Relaxed point defects in Bi2ZrO5 (Pnma)

Each is one defect in a periodic cell, named by the atoms that it adds and removes. Nearby atoms may have rearranged, and its site needn't be the most stable one. Unless it was free, the lattice is the bulk crystal's, which may come from another functional.

V in place of one Zr atom (Bi32O80VZr15, charge +1), loosely relaxed in r2SCAN:
128
Lattice="0 0 -12.5591 9.9429 6.846 -6.2795 9.9429 -6.846 -6.2795" pbc="T T T"
Bi 16.615 0.006 -22.104
O 14.817 1.707 -21.474
O 19.031 -0.199 -21.029
O 16.944 1.71 -19.905
O 14.05 -3.199 -19.76
O 14.075 -0.21 -19.825
O 14.068 3.625 -19.821
O 16.776 -1.745 -19.724
Zr 14.883 1.708 -19.239
Bi 18.146 0.015 -18.971
Bi 11.662 -3.429 -18.721
Bi 11.653 -0.006 -18.721
Bi 11.664 3.413 -18.712
Zr 14.926 -1.705 -18.443
O 9.982 -1.654 -18.301
O 9.978 5.061 -18.306
O 13.081 1.701 -17.976
O 15.764 0.202 -17.888
O 12.848 -1.681 -17.798
O 10.76 -3.614 -16.677
O 7.879 -1.68 -16.722
O 7.882 5.105 -16.709
O 8.067 -5.138 -16.587
O 10.806 0.214 -16.628
O 10.811 3.212 -16.618
O 8.087 1.719 -16.474
O 14.983 -1.729 -16.236
Zr 9.971 -1.706 -16.077
Zr 9.969 5.132 -16.07
Bi 6.67 -3.424 -15.847
Bi 16.661 -0.015 -15.826
Bi 6.805 -0.024 -15.649
Bi 13.182 -0.02 -15.601
Bi 6.826 3.448 -15.624
Bi 13.181 3.433 -15.588
Bi 13.231 -3.478 -15.51
Zr 9.907 -5.133 -15.338
Zr 9.93 1.711 -15.27
O 14.825 1.715 -15.155
O 4.898 1.71 -15.055
O 9.074 -3.218 -14.77
O 11.773 -1.705 -14.781
O 11.763 5.138 -14.772
O 11.969 -5.142 -14.684
O 9.06 -0.202 -14.719
O 19.042 -0.207 -14.727
O 9.057 3.626 -14.713
O 12.019 1.711 -14.635
O 7.069 1.716 -13.561
O 16.976 1.712 -13.59
O 14.235 -3.436 -13.514
O 6.822 -1.657 -13.462
O 4.104 -0.225 -13.486
O 14.084 -0.247 -13.521
O 14.07 3.663 -13.515
O 16.749 -1.734 -13.361
O 9.839 -5.115 -13.109
O 9.901 1.712 -13.069
Zr 14.893 1.715 -12.964
Zr 4.943 1.711 -12.898
Bi 8.195 -3.414 -12.714
Bi 18.162 0.024 -12.654
Bi 8.188 0.009 -12.569
Bi 8.191 3.436 -12.554
Bi 11.66 -0.003 -12.484
Bi 11.656 3.388 -12.472
Bi 11.619 -3.409 -12.426
Bi 1.721 -0.005 -12.445
Zr 4.982 -1.715 -12.172
Zr 14.927 -1.709 -12.201
O 10.07 -1.81 -12.06
O 10.06 5.214 -12.058
O 3.079 1.706 -11.756
O 5.902 0.17 -11.652
O 13.059 1.698 -11.73
O 5.824 -3.621 -11.621
O 12.87 -1.756 -11.58
O 15.753 0.207 -11.613
O 5.902 3.257 -11.648
O 2.905 -1.741 -11.522
O 7.913 -1.725 -10.482
O 7.913 5.145 -10.475
O 10.814 -3.651 -10.367
O 0.794 0.19 -10.411
O 10.734 0.185 -10.416
O 10.74 3.234 -10.408
O 8.095 -5.141 -10.277
O 8.066 1.712 -10.265
O 5.044 -1.693 -9.967
O 15.002 -1.732 -9.995
Zr 9.955 -1.723 -9.793
Zr 9.958 5.151 -9.792
Bi 6.717 -3.424 -9.562
Bi 6.601 0.047 -9.489
O 4.939 1.706 -9.458
Bi 6.597 3.355 -9.48
Bi 13.234 -3.414 -9.269
Bi 13.182 -0.004 -9.323
Bi 13.177 3.431 -9.317
Bi 3.293 0.031 -9.238
Zr 9.903 1.711 -9.054
Zr 9.937 -5.137 -9.023
O 11.796 -1.707 -8.571
O 11.797 5.13 -8.568
O 9.093 -3.215 -8.458
O 12 -5.13 -8.369
O 9.093 -0.204 -8.439
O 11.98 1.714 -8.422
O 9.095 3.632 -8.441
O 6.797 1.723 -7.257
O 4.242 -0.052 -7.249
O 6.804 -1.666 -7.097
O 9.862 -5.127 -6.803
O 9.818 1.716 -6.829
Bi 8.213 -3.405 -6.393
Bi 8.195 0.033 -6.404
Bi 8.223 3.437 -6.404
Bi 1.69 -0.059 -6.17
V 5.025 1.752 -6.122
Zr 4.972 -1.686 -5.936
O 5.811 -3.616 -5.347
O 2.917 -1.68 -5.286
O 3.412 1.705 -5.343
O 5.748 0.36 -5.247
O 5.753 3.084 -5.214
O 0.871 0.224 -4.092
O 5.063 -1.666 -3.727
Bi 3.285 -0.001 -2.999

V in place of one Zr atom (Bi32O80VZr15, charge -1, atomic moments summing to 1.9 μB), loosely relaxed in r2SCAN:
128
Lattice="0 0 -12.5591 9.9429 6.846 -6.2795 9.9429 -6.846 -6.2795" pbc="T T T"
Bi 16.63 -0.009 -22.087
O 14.845 1.71 -21.455
O 19.025 -0.217 -21.023
O 16.968 1.712 -19.868
O 14.07 -3.22 -19.792
O 14.076 -0.211 -19.813
O 14.074 3.629 -19.806
O 16.758 -1.708 -19.689
Zr 14.892 1.709 -19.23
Bi 18.191 0.004 -18.948
Bi 11.672 -3.437 -18.698
Bi 11.648 -0.012 -18.737
Bi 11.652 3.411 -18.73
Zr 14.936 -1.711 -18.447
O 10.036 -1.737 -18.292
O 10.033 5.138 -18.295
O 13.058 1.699 -17.999
O 15.747 0.208 -17.87
O 12.861 -1.698 -17.808
O 10.774 -3.642 -16.65
O 7.888 -1.709 -16.741
O 10.783 0.204 -16.665
O 10.789 3.213 -16.659
O 7.886 5.126 -16.744
O 8.075 -5.139 -16.55
O 8.105 1.702 -16.578
O 14.985 -1.708 -16.217
Zr 9.969 -1.716 -16.084
Zr 9.967 5.134 -16.086
Bi 6.69 -3.434 -15.815
Bi 6.683 0.003 -15.823
Bi 16.639 0 -15.807
Bi 6.682 3.4 -15.84
Bi 13.188 -0.006 -15.598
Bi 13.187 3.439 -15.591
Bi 13.239 -3.445 -15.54
Zr 9.919 -5.139 -15.315
Zr 9.92 1.708 -15.308
O 4.887 1.709 -15.169
O 14.837 1.71 -15.159
O 11.793 -1.705 -14.842
O 11.793 5.132 -14.842
O 11.98 -5.135 -14.653
O 9.08 -3.215 -14.747
O 9.097 -0.208 -14.734
O 19.042 -0.206 -14.738
O 11.99 1.71 -14.666
O 9.09 3.623 -14.743
O 7.015 1.712 -13.599
O 16.969 1.713 -13.587
O 14.035 -3.246 -13.489
O 4.131 -0.211 -13.519
O 14.064 -0.217 -13.527
O 14.063 3.639 -13.525
O 6.82 -1.707 -13.407
O 16.755 -1.699 -13.43
O 9.85 -5.138 -13.109
O 9.866 1.713 -13.09
Zr 4.952 1.708 -12.94
Zr 14.888 1.712 -12.945
Bi 8.251 -3.424 -12.673
Bi 8.208 -0.007 -12.661
Bi 18.164 0.011 -12.669
Bi 8.205 3.432 -12.673
Bi 11.757 -3.456 -12.456
Bi 11.658 -0.007 -12.463
Bi 11.658 3.427 -12.456
Bi 1.732 -0.007 -12.425
Zr 4.995 -1.711 -12.165
Zr 14.934 -1.739 -12.184
O 10 -1.687 -12.023
O 10.005 5.115 -12.025
O 3.136 1.698 -11.689
O 13.065 1.707 -11.714
O 5.807 -3.63 -11.594
O 5.81 0.207 -11.584
O 15.753 0.201 -11.598
O 5.813 3.216 -11.588
O 2.92 -1.725 -11.527
O 12.857 -1.709 -11.521
O 7.878 -1.715 -10.452
O 7.88 5.139 -10.454
O 10.8 -3.623 -10.373
O 0.82 0.213 -10.381
O 10.802 0.213 -10.378
O 10.802 3.217 -10.374
O 8.1 -5.137 -10.279
O 8.087 1.709 -10.271
O 14.992 -1.738 -9.966
O 5.041 -1.716 -9.935
Zr 9.961 -1.707 -9.82
Zr 9.96 5.137 -9.821
Bi 6.694 -3.433 -9.533
Bi 6.708 0.012 -9.494
Bi 6.7 3.401 -9.506
Bi 13.18 -3.417 -9.299
Bi 3.304 0.03 -9.261
Bi 13.181 0.002 -9.321
Bi 13.183 3.43 -9.314
Zr 9.924 -5.131 -9.034
Zr 9.916 1.712 -9.029
O 4.911 1.716 -8.851
O 11.789 -1.695 -8.562
O 11.79 5.128 -8.566
O 9.092 -3.211 -8.466
O 9.082 -0.199 -8.473
O 9.08 3.63 -8.478
O 11.996 -5.133 -8.375
O 12.004 1.714 -8.39
O 7.005 1.715 -7.323
O 6.814 -1.698 -7.152
O 4.106 -0.177 -7.214
O 9.86 -5.126 -6.814
O 9.861 1.723 -6.827
V 4.998 1.715 -6.625
Bi 8.219 -3.4 -6.4
Bi 8.156 0.044 -6.378
Bi 8.172 3.416 -6.399
Bi 1.804 0.031 -6.18
Zr 4.99 -1.677 -5.904
O 5.848 0.219 -5.352
O 3.15 1.709 -5.418
O 5.833 3.205 -5.361
O 5.814 -3.616 -5.325
O 2.915 -1.713 -5.243
O 0.85 0.209 -4.1
O 5.046 -1.681 -3.685
Bi 3.24 0.002 -3.028

V in place of one Zr atom (Bi32O80VZr15, atomic moments summing to 0.9 μB), loosely relaxed in r2SCAN:
128
Lattice="0 0 -12.5591 9.9429 6.846 -6.2795 9.9429 -6.846 -6.2795" pbc="T T T"
Bi 16.624 -0.001 -22.083
O 14.817 1.709 -21.462
O 19.035 -0.204 -21.011
O 16.946 1.711 -19.885
O 14.057 -3.208 -19.772
O 14.074 -0.21 -19.82
O 14.068 3.625 -19.813
O 16.771 -1.696 -19.701
Zr 14.875 1.707 -19.224
Bi 18.141 0.012 -18.946
Bi 11.658 -3.431 -18.701
Bi 11.634 -0.014 -18.723
Bi 11.645 3.415 -18.711
Zr 14.926 -1.699 -18.448
O 9.999 -1.684 -18.286
O 9.99 5.08 -18.293
O 13.064 1.699 -17.984
O 15.752 0.21 -17.872
O 12.85 -1.68 -17.8
O 10.764 -3.626 -16.659
O 7.878 -1.704 -16.723
O 7.879 5.124 -16.719
O 8.082 -5.142 -16.566
O 10.802 0.212 -16.637
O 10.811 3.213 -16.625
O 8.087 1.709 -16.51
O 14.986 -1.728 -16.238
Zr 9.964 -1.708 -16.068
Zr 9.963 5.131 -16.066
Bi 6.683 -3.435 -15.822
Bi 16.654 -0.019 -15.803
Bi 6.721 -0.011 -15.744
Bi 6.733 3.416 -15.748
Bi 13.186 -0.017 -15.598
Bi 13.186 3.437 -15.582
Bi 13.247 -3.465 -15.509
Zr 9.916 -5.135 -15.321
Zr 9.922 1.71 -15.282
O 14.835 1.717 -15.153
O 4.91 1.711 -15.093
O 11.776 -1.693 -14.782
O 11.772 5.135 -14.774
O 11.989 -5.139 -14.675
O 9.08 -3.22 -14.747
O 9.092 -0.205 -14.722
O 19.047 -0.204 -14.723
O 9.081 3.627 -14.729
O 12.012 1.711 -14.642
O 7.063 1.714 -13.57
O 16.977 1.715 -13.585
O 14.222 -3.393 -13.517
O 4.115 -0.221 -13.5
O 14.082 -0.236 -13.522
O 14.074 3.656 -13.514
O 6.824 -1.706 -13.426
O 16.759 -1.693 -13.39
O 9.866 -5.121 -13.099
O 9.892 1.718 -13.078
Zr 14.896 1.713 -12.954
Zr 4.946 1.709 -12.918
Bi 8.195 -3.416 -12.684
Bi 8.188 0.004 -12.628
Bi 18.156 0.026 -12.64
Bi 8.19 3.44 -12.631
Bi 11.668 -0.006 -12.481
Bi 11.664 3.39 -12.465
Bi 11.63 -3.41 -12.431
Bi 1.718 -0.008 -12.434
Zr 4.983 -1.719 -12.172
Zr 14.94 -1.734 -12.18
O 10.071 -1.803 -12.055
O 10.066 5.211 -12.055
O 5.89 0.172 -11.653
O 3.095 1.697 -11.745
O 13.062 1.699 -11.725
O 5.891 3.256 -11.655
O 5.81 -3.631 -11.601
O 12.874 -1.744 -11.569
O 15.762 0.203 -11.603
O 2.906 -1.74 -11.523
O 7.911 -1.732 -10.477
O 7.912 5.16 -10.475
O 10.815 -3.648 -10.364
O 0.805 0.197 -10.395
O 10.744 0.188 -10.413
O 10.749 3.234 -10.405
O 8.093 -5.14 -10.258
O 8.069 1.71 -10.271
O 5.046 -1.692 -9.963
O 14.982 -1.704 -9.956
Zr 9.949 -1.715 -9.796
Zr 9.951 5.147 -9.798
Bi 6.708 -3.428 -9.54
Bi 6.624 0.04 -9.509
Bi 6.619 3.358 -9.515
O 4.943 1.715 -9.428
Bi 13.206 -3.405 -9.273
Bi 13.185 0.005 -9.321
Bi 13.186 3.428 -9.311
Bi 3.308 0.036 -9.24
Zr 9.932 -5.135 -9.012
Zr 9.902 1.711 -9.045
O 11.794 -1.707 -8.57
O 11.796 5.135 -8.57
O 9.099 -3.213 -8.453
O 9.091 3.632 -8.455
O 12.004 -5.133 -8.368
O 9.09 -0.2 -8.449
O 11.972 1.714 -8.409
O 6.816 1.712 -7.262
O 4.266 -0.044 -7.244
O 6.813 -1.696 -7.118
O 9.874 -5.124 -6.8
O 9.81 1.72 -6.824
Bi 8.214 -3.393 -6.381
Bi 8.149 0.048 -6.401
Bi 8.177 3.437 -6.412
Bi 1.696 -0.051 -6.176
V 4.963 1.728 -6.229
Zr 4.994 -1.674 -5.903
O 3.385 1.701 -5.357
O 5.82 -3.614 -5.333
O 2.929 -1.681 -5.284
O 5.804 0.251 -5.235
O 5.798 3.181 -5.236
O 0.872 0.224 -4.092
O 5.041 -1.711 -3.677
Bi 3.256 -0.007 -3.007

Pb in place of one Bi atom (Bi31O80PbZr16, charge +1), loosely relaxed in r2SCAN:
128
Lattice="0 0 -12.5591 9.9429 6.846 -6.2795 9.9429 -6.846 -6.2795" pbc="T T T"
Bi 16.661 0.019 -22.091
O 14.836 1.758 -21.436
O 19.03 -0.191 -20.994
O 16.969 1.72 -19.869
O 14.053 -3.222 -19.801
O 14.075 -0.196 -19.798
O 14.037 3.648 -19.765
O 16.762 -1.705 -19.686
Zr 14.896 1.716 -19.213
Bi 18.146 0.023 -18.925
Bi 11.633 -3.374 -18.741
Bi 11.689 0.045 -18.726
Bi 11.677 3.468 -18.732
Zr 14.929 -1.707 -18.448
O 10.115 5.3 -18.367
O 10.006 -1.659 -18.303
O 13.064 1.74 -17.975
O 15.758 0.206 -17.871
O 12.854 -1.717 -17.808
O 10.778 -3.605 -16.664
O 7.893 -1.722 -16.75
O 10.801 0.235 -16.653
O 10.747 3.274 -16.687
O 7.929 5.154 -16.749
O 8.104 1.716 -16.569
O 8.093 -5.136 -16.53
O 14.98 -1.72 -16.228
Zr 9.967 -1.688 -16.087
Zr 9.987 5.176 -16.051
Bi 6.697 -3.409 -15.77
Bi 6.708 0.021 -15.827
Bi 16.653 -0.036 -15.794
Bi 6.717 3.441 -15.818
Bi 13.185 -3.397 -15.586
Bi 13.196 0.015 -15.59
Bi 13.207 3.443 -15.563
Zr 9.921 -5.113 -15.291
Zr 9.927 1.729 -15.317
O 4.92 1.681 -15.15
O 14.836 1.75 -15.16
O 11.806 -1.695 -14.85
O 18.984 -0.221 -14.773
O 11.793 5.155 -14.81
O 9.097 -3.189 -14.732
O 9.089 -0.19 -14.746
O 11.996 1.736 -14.669
O 9.103 3.647 -14.727
O 12.005 -5.109 -14.639
O 7.028 1.712 -13.592
O 16.991 1.717 -13.592
O 14.068 -3.219 -13.514
O 3.978 -0.177 -13.467
O 14.086 -0.203 -13.531
O 14.068 3.63 -13.496
O 6.786 -1.691 -13.412
O 16.764 -1.743 -13.429
O 9.864 -5.11 -13.076
O 9.867 1.711 -13.091
Zr 4.96 1.725 -12.968
Zr 14.905 1.704 -12.935
Bi 8.231 -3.396 -12.661
Bi 8.226 0.028 -12.671
Bi 18.18 -0.047 -12.673
Bi 8.229 3.456 -12.673
Bi 11.678 -3.459 -12.444
Bi 11.672 -0.029 -12.443
Pb 1.748 0.06 -12.391
Bi 11.677 3.39 -12.433
Zr 5.003 -1.713 -12.156
Zr 14.941 -1.717 -12.176
O 10.028 -1.719 -12.016
O 10.015 5.116 -12.015
O 3.055 1.722 -11.733
O 13.084 1.702 -11.689
O 5.821 -3.631 -11.593
O 5.799 0.205 -11.602
O 15.755 0.2 -11.591
O 5.783 3.203 -11.604
O 2.888 -1.669 -11.507
O 12.87 -1.716 -11.518
O 7.873 5.122 -10.464
O 10.799 -3.652 -10.377
O 7.907 -1.744 -10.428
O 10.808 0.186 -10.37
O 10.802 3.207 -10.361
O 8.099 -5.148 -10.283
O 0.871 0.235 -10.304
O 8.09 1.668 -10.277
O 5.041 -1.728 -9.958
O 14.998 -1.746 -9.957
Zr 9.979 -1.739 -9.796
Zr 9.95 5.115 -9.804
Bi 6.704 -3.476 -9.528
Bi 6.704 -0.027 -9.531
Bi 6.681 3.382 -9.537
Bi 13.204 -3.412 -9.313
Bi 3.24 0.015 -9.299
Bi 13.198 0.002 -9.317
Bi 13.191 3.428 -9.285
Zr 9.94 -5.173 -9.045
Zr 9.925 1.691 -9.035
O 4.907 1.71 -8.882
O 11.822 -1.718 -8.576
O 9.104 -0.239 -8.456
O 9.087 3.604 -8.473
O 11.755 5.179 -8.513
O 12.015 -5.15 -8.389
O 9.177 -3.292 -8.389
O 12.004 1.697 -8.377
O 7.041 1.735 -7.32
O 4.135 -0.22 -7.239
O 6.854 -1.769 -7.107
O 10.048 -5.36 -6.771
O 9.865 1.68 -6.825
Zr 4.948 1.704 -6.67
Bi 8.264 -0.023 -6.384
Bi 8.195 3.383 -6.409
Bi 8.149 -3.408 -6.347
Bi 1.724 -0.028 -6.176
Zr 4.985 -1.714 -5.87
O 3.131 1.692 -5.43
O 5.868 -3.63 -5.318
O 5.817 0.198 -5.328
O 5.862 3.212 -5.334
O 2.915 -1.715 -5.232
O 0.855 0.189 -4.1
O 5.044 -1.732 -3.66
Bi 3.225 -0.004 -3.035

Pb in place of one Bi atom (Bi63O160PbZr32, charge -1), relaxed in r2SCAN:
256
Lattice="-9.9429 0 12.5591 9.9429 0 12.5591 -9.9429 13.6921 0" pbc="T T T"
O -6.808 8.551 0.856
O 0.803 0.174 2.267
O -1.852 1.706 2.287
O -4.895 5.136 2.608
Zr -9.936 11.975 2.762
Bi -3.24 3.417 3.025
Bi -3.244 6.85 3.034
Bi -6.687 6.851 3.248
Bi -6.7 10.286 3.237
Zr -0.029 1.68 3.538
O -5.027 8.55 3.677
O -8.081 11.97 4.008
O -0.851 3.627 4.1
O -10.794 10.469 4.109
O -10.841 13.474 4.13
O 2.061 1.708 4.181
O -7.88 8.545 4.192
O -2.907 8.561 5.247
O -2.919 1.712 5.251
O -5.816 3.634 5.321
O -5.814 6.642 5.321
O -5.809 10.475 5.33
O -5.82 13.486 5.309
O -3.117 5.138 5.43
O -0.07 1.702 5.751
O -10.014 8.56 5.752
Zr -4.993 1.715 5.896
Zr -4.988 8.562 5.89
Bi -1.72 3.428 6.165
Bi -1.718 6.843 6.172
Bi -11.667 10.273 6.177
Bi -11.675 13.689 6.191
Bi 1.729 0.002 6.387
Bi 1.73 3.415 6.381
Bi -8.213 6.858 6.379
Bi -8.211 10.267 6.387
Zr -4.946 5.141 6.668
Zr -4.946 11.981 6.663
O 0.075 5.128 6.809
O -9.872 11.98 6.817
O -6.822 1.716 7.134
O 3.123 1.708 7.132
O -6.817 8.56 7.136
O -4.125 3.22 7.244
O -4.116 7.059 7.236
O -4.111 10.066 7.244
O -4.131 0.21 7.251
O -7.024 5.14 7.312
O -7.023 11.982 7.318
O -2.051 5.134 8.381
O -11.998 11.98 8.392
O 0.848 0.206 8.459
O 0.85 3.213 8.455
O 0.846 7.049 8.453
O -9.098 7.064 8.451
O -9.092 10.066 8.46
O -1.854 1.712 8.575
O -11.794 8.566 8.567
O -1.846 8.563 8.567
O -4.891 5.147 8.879
O -14.845 11.986 8.888
O -4.893 11.983 8.885
Zr -9.921 5.145 9.021
Zr 0.025 5.132 9.028
Zr -9.919 11.981 9.036
Bi -3.251 0.008 9.327
Bi 6.699 0.007 9.315
Bi -3.247 3.421 9.316
Bi -3.245 6.854 9.317
Bi -13.19 10.266 9.321
Bi -3.24 10.264 9.316
Bi -6.687 3.437 9.522
Bi 3.249 3.425 9.527
Bi -6.694 6.846 9.521
Bi -6.691 10.28 9.529
Bi -6.692 13.686 9.529
Bi -6.681 0.001 9.552
Zr -0.02 1.712 9.81
Zr -9.962 8.561 9.807
Zr -0.017 8.557 9.809
O -5.044 1.715 9.946
O -5.046 8.565 9.943
O 4.901 1.709 9.951
O -10.814 3.657 10.347
O -8.092 5.143 10.261
O 1.854 5.13 10.269
O -8.09 11.984 10.274
O -7.884 1.749 10.439
O -0.842 3.631 10.376
O -10.789 6.644 10.376
O -0.843 6.638 10.374
O 2.058 8.551 10.449
O -10.785 10.476 10.383
O -0.84 10.479 10.383
O -10.785 13.488 10.383
O 2.059 1.71 10.454
O -7.884 8.561 10.453
O -2.905 1.712 11.524
O 7.024 1.706 11.528
O -2.926 8.533 11.511
O -12.854 8.561 11.525
O -5.786 3.647 11.577
O 4.127 3.629 11.595
O -5.811 6.643 11.591
O 4.123 6.639 11.598
O -15.733 10.469 11.575
O -5.81 10.478 11.595
O -15.697 13.479 11.596
O -5.814 13.485 11.599
O -3.111 5.143 11.697
O -13.041 11.975 11.71
O -3.108 12.001 11.717
O -0.064 1.714 12.025
O -10.064 1.787 11.984
O -10.009 8.556 12.022
O -0.079 8.551 12.022
Zr -4.985 1.719 12.192
Zr 4.953 1.711 12.173
Zr -14.933 8.556 12.168
Zr -4.986 8.559 12.167
Bi -11.647 3.441 12.431
Bi -1.721 6.857 12.446
Bi -1.722 -0.001 12.457
Bi 8.238 0.017 12.453
Bi -1.719 3.432 12.451
Bi -11.666 6.844 12.45
Bi -11.66 10.278 12.456
Bi -1.706 10.289 12.459
Pb -18.176 13.682 12.605
Bi 1.727 -0.001 12.668
Bi -8.183 3.376 12.684
Bi 1.729 3.421 12.668
Bi -8.219 6.827 12.664
Bi 1.728 6.861 12.667
Bi -8.212 10.257 12.669
Bi 1.741 10.283 12.682
Zr -4.939 5.138 12.939
Zr 4.997 5.137 12.944
Zr -14.89 11.975 12.957
Zr -4.942 11.983 12.952
O -9.866 5.124 13.094
O 0.084 5.135 13.096
O 0.018 11.878 13.124
O -9.865 11.979 13.097
O 3.123 1.708 13.413
O -6.822 8.551 13.407
O -4.108 0.205 13.533
O 5.815 0.209 13.526
O -6.718 1.824 13.47
O -4.079 3.233 13.509
O 5.813 3.219 13.519
O -14.064 7.055 13.522
O -4.122 7.055 13.521
O -14.06 10.061 13.524
O -4.131 10.062 13.524
O -7.016 5.131 13.589
O 2.922 5.137 13.594
O -16.906 11.852 13.647
O -7.021 11.979 13.594
O 0.851 0.207 14.739
O -9.09 3.199 14.744
O 0.854 3.218 14.739
O -11.995 5.132 14.662
O -2.045 5.137 14.666
O -9.094 7.045 14.735
O 0.852 7.056 14.739
O -9.091 10.058 14.738
O -11.988 11.98 14.67
O -2.074 11.98 14.676
O -1.839 1.716 14.849
O -11.787 8.554 14.847
O 0.889 10.052 14.772
O -1.844 8.561 14.85
O -4.89 5.131 15.16
O -14.818 11.99 15.192
O -4.903 11.979 15.172
Zr -9.917 5.122 15.31
Zr 0.031 5.137 15.311
Zr -9.914 11.979 15.313
Bi -3.253 0 15.6
Bi 6.695 0.002 15.601
Bi -3.235 3.42 15.589
Bi -3.244 6.848 15.588
Bi -13.188 10.265 15.596
Bi -3.25 10.261 15.594
Bi -6.687 3.409 15.792
Bi 3.253 3.429 15.806
Bi -6.695 6.827 15.802
Bi -6.692 10.271 15.804
Bi -16.667 13.684 15.786
Bi -6.693 13.688 15.809
Zr -0.016 1.712 16.087
Zr -9.96 8.552 16.085
Zr -0.011 8.558 16.095
O -5.042 1.707 16.227
O 4.895 1.717 16.239
O -5.044 8.552 16.235
O -8.095 5.135 16.551
O 1.858 5.138 16.552
O -8.085 11.978 16.552
O 2.059 1.714 16.737
O -0.839 3.632 16.662
O -10.784 6.636 16.661
O -0.84 6.639 16.663
O -7.884 8.552 16.732
O -10.779 10.474 16.663
O -10.775 13.484 16.666
O -2.912 1.711 17.803
O -2.917 8.559 17.806
O -5.813 3.622 17.883
O -5.817 6.634 17.874
O -5.816 10.473 17.877
O -5.815 13.488 17.881
O -3.118 5.134 17.981
O -13.055 11.982 17.988
O -3.126 11.979 18.002
O -0.07 1.715 18.307
O -10.009 8.556 18.304
Zr -4.992 1.707 18.446
Zr -4.993 8.554 18.452
Bi -1.721 3.429 18.73
Bi -1.723 6.84 18.731
Bi -11.659 10.273 18.734
Bi -11.66 13.69 18.733
Bi 1.727 3.425 18.94
Bi -8.218 6.844 18.94
Bi -8.218 10.264 18.94
Bi 1.729 0.007 18.954
Zr -4.947 5.13 19.223
Zr -4.951 11.981 19.23
O 0.074 5.144 19.362
O -9.865 11.982 19.374
O -6.824 8.552 19.685
O -4.122 0.206 19.798
O -4.118 3.216 19.797
O -4.127 7.052 19.797
O -4.13 10.061 19.808
O -7.025 5.13 19.872
O -7.026 11.98 19.874
O -2.059 5.142 20.923
O -11.992 11.983 20.947
O 0.848 0.209 21.021
O 0.839 3.227 21.004
O -9.101 10.055 21.008
O -1.85 1.712 21.123
O -4.898 5.134 21.441
Zr -9.911 11.98 21.591
Bi -3.245 3.424 21.866
Bi -3.249 6.853 21.872
Bi -6.694 6.84 22.085
Bi -6.692 10.266 22.076
Zr -0.022 1.73 22.357
O -5.034 8.538 22.505
O -8.079 11.949 22.804
O -10.776 13.491 22.946
O -3.134 5.159 24.249
